Relaxed crystal structures

TlLuSi2O7 (C2), relaxed in r2SCAN:
{"group": "C2", "cell": {"a": 6.829, "b": 8.85, "c": 4.739, "beta": 102.34}, "sites": [["Lu", "2a", 0, 0.307, 0], ["Tl", "2a", 0, 0.6951, 0], ["Si", "4c", 0.2171, -0.0016, 0.4123], ["O", "2b", 0, -0.0077, 0.5], ["O", "4c", 0.3837, 0.9966, 0.7131], ["O", "4c", 0.2271, 0.1499, 0.2214], ["O", "4c", 0.2415, 0.8468, 0.2228]]}

TlLuW2O8 (P-3m1), relaxed in r2SCAN:
{"group": "P-3m1", "cell": {"a": 5.949, "c": 7.498}, "sites": [["Tl", "1a", 0, 0, 0], ["Lu", "1b", 0, 0, 0.5], ["W", "2d", "1/3", "2/3", 0.2449], ["O", "2d", "1/3", "2/3", 0.0131], ["O", "6i", 0.1689, 0.8311, 0.3224]]}

TlReO4 (I-42m), relaxed in r2SCAN:
{"group": "I-42m", "cell": {"a": 5.796, "c": 7.3}, "sites": [["Tl", "2a", 0, 0, 0], ["Re", "2b", 0, 0, 0.5], ["O", "8i", 0.171, 0.171, 0.3606]]}

TlReO4 (P-4), relaxed in r2SCAN:
{"group": "P-4", "cell": {"a": 5.837, "c": 10.024}, "sites": [["Re", "1a", 0, 0, 0], ["Tl", "1c", 0.5, 0.5, 0], ["Re", "2g", 0, 0.5, 0.6895], ["Tl", "2g", 0, 0.5, 0.319], ["O", "4h", 0.123, 0.7889, 0.0982], ["O", "4h", 0.3604, 0.2034, 0.2136], ["O", "4h", 0.6935, 0.1385, 0.4129]]}

CsTlWO4 (C2/m), relaxed in r2SCAN:
{"group": "C2/m", "cell": {"a": 14.435, "b": 6.317, "c": 7.999, "beta": 112.86}, "sites": [["W", "4i", 0.1765, 0, 0.2839], ["Tl", "4i", 0.5551, 0, 0.2439], ["Cs", "4i", 0.8498, 0, 0.2248], ["O", "4i", 0.2985, 0, 0.4622], ["O", "4i", 0.0809, 0, 0.3709], ["O", "8j", 0.1609, 0.2297, 0.145]]}

Tl2WO4 (C2/m), relaxed in r2SCAN:
{"group": "C2/m", "cell": {"a": 13.259, "b": 6.098, "c": 7.58, "beta": 115.44}, "sites": [["W", "4i", 0.1623, 0, 0.2509], ["Tl", "4i", 0.5076, 0, 0.2412], ["Tl", "4i", 0.8312, 0, 0.2419], ["O", "4i", 0.3029, 0, 0.431], ["O", "4i", 0.0688, 0, 0.3634], ["O", "8j", 0.1385, 0.2399, 0.1029]]}

CsTlWO4 (P-1), relaxed in r2SCAN:
{"group": "P-1", "cell": {"a": 6.939, "b": 6.509, "c": 7.378, "alpha": 104.67, "beta": 100.82, "gamma": 111.85}, "sites": [["Cs", "2i", 0.0288, -0.059, 0.2398], ["Tl", "2i", 0.3839, 0.6411, 0.2593], ["W", "2i", 0.3153, 0.6997, 0.7524], ["O", "2i", 0.1056, 0.6585, 0.8648], ["O", "2i", 0.2621, 0.4185, 0.5848], ["O", "2i", 0.3252, 0.893, 0.6153], ["O", "2i", 0.5733, 0.7967, 0.9307]]}

CsTlWO4 (C2/m), relaxed in r2SCAN:
{"group": "C2/m", "cell": {"a": 13.209, "b": 6.353, "c": 7.686, "beta": 112.34}, "sites": [["W", "4i", 0.1673, 0, 0.2341], ["Cs", "4i", 0.4948, 0, 0.2431], ["Tl", "4i", 0.8225, 0, 0.2497], ["O", "4i", 0.3028, 0, 0.4064], ["O", "4i", 0.0705, 0, 0.3439], ["O", "8j", 0.1495, 0.2304, 0.0917]]}

RbTlWO4 (C2/c), relaxed in r2SCAN:
{"group": "C2/c", "cell": {"a": 7.425, "b": 10.824, "c": 7.161, "beta": 112.75}, "sites": [["Rb", "4e", 0, 0.0384, 0.25], ["Tl", "4e", 0, 0.3701, 0.25], ["W", "4e", 0, 0.6985, 0.25], ["O", "8f", 0.1054, 0.2089, 0.6123], ["O", "8f", 0.1799, 0.4017, 0.9207]]}

CsTlWO4 (C2/c), relaxed in r2SCAN:
{"group": "C2/c", "cell": {"a": 8.07, "b": 11.423, "c": 7.888, "beta": 118.54}, "sites": [["Tl", "4e", 0, -0.0295, 0.25], ["Cs", "4e", 0, 0.3418, 0.25], ["W", "4e", 0, 0.6792, 0.25], ["O", "8f", 0.1013, 0.227, 0.6427], ["O", "8f", 0.1727, 0.4127, 0.9295]]}

RbTlWO4 (C2/c), relaxed in r2SCAN:
{"group": "C2/c", "cell": {"a": 7.664, "b": 10.935, "c": 7.528, "beta": 115.47}, "sites": [["Tl", "4e", 0, -0.0134, 0.25], ["Rb", "4e", 0, 0.3419, 0.25], ["W", "4e", 0, 0.6776, 0.25], ["O", "8f", 0.1078, 0.2254, 0.6341], ["O", "8f", 0.1748, 0.4187, 0.9292]]}

RbTlWO4 (C2/m), relaxed in r2SCAN:
{"group": "C2/m", "cell": {"a": 13.505, "b": 6.177, "c": 7.619, "beta": 114.4}, "sites": [["W", "4i", 0.1637, 0, 0.2537], ["Tl", "4i", 0.527, 0, 0.2447], ["Rb", "4i", 0.8365, 0, 0.2383], ["O", "4i", 0.2986, 0, 0.4381], ["O", "4i", 0.0668, 0, 0.3554], ["O", "8j", 0.1438, 0.2357, 0.1073]]}

RbTlWO4 (C2), relaxed in r2SCAN:
{"group": "C2", "cell": {"a": 10.695, "b": 6.548, "c": 8.229, "beta": 89.47}, "sites": [["Rb", "2a", 0, 0, 0], ["Rb", "2b", 0, -0.0699, 0.5], ["Tl", "4c", 0.342, 0.0154, 0.8186], ["W", "4c", 0.3421, -0.0341, 0.311], ["O", "4c", 0.326, 0.0296, 0.5212], ["O", "4c", 0.1926, -0.0822, 0.2243], ["O", "4c", 0.4196, 0.1725, 0.2106], ["O", "4c", 0.4369, -0.253, 0.2801]]}
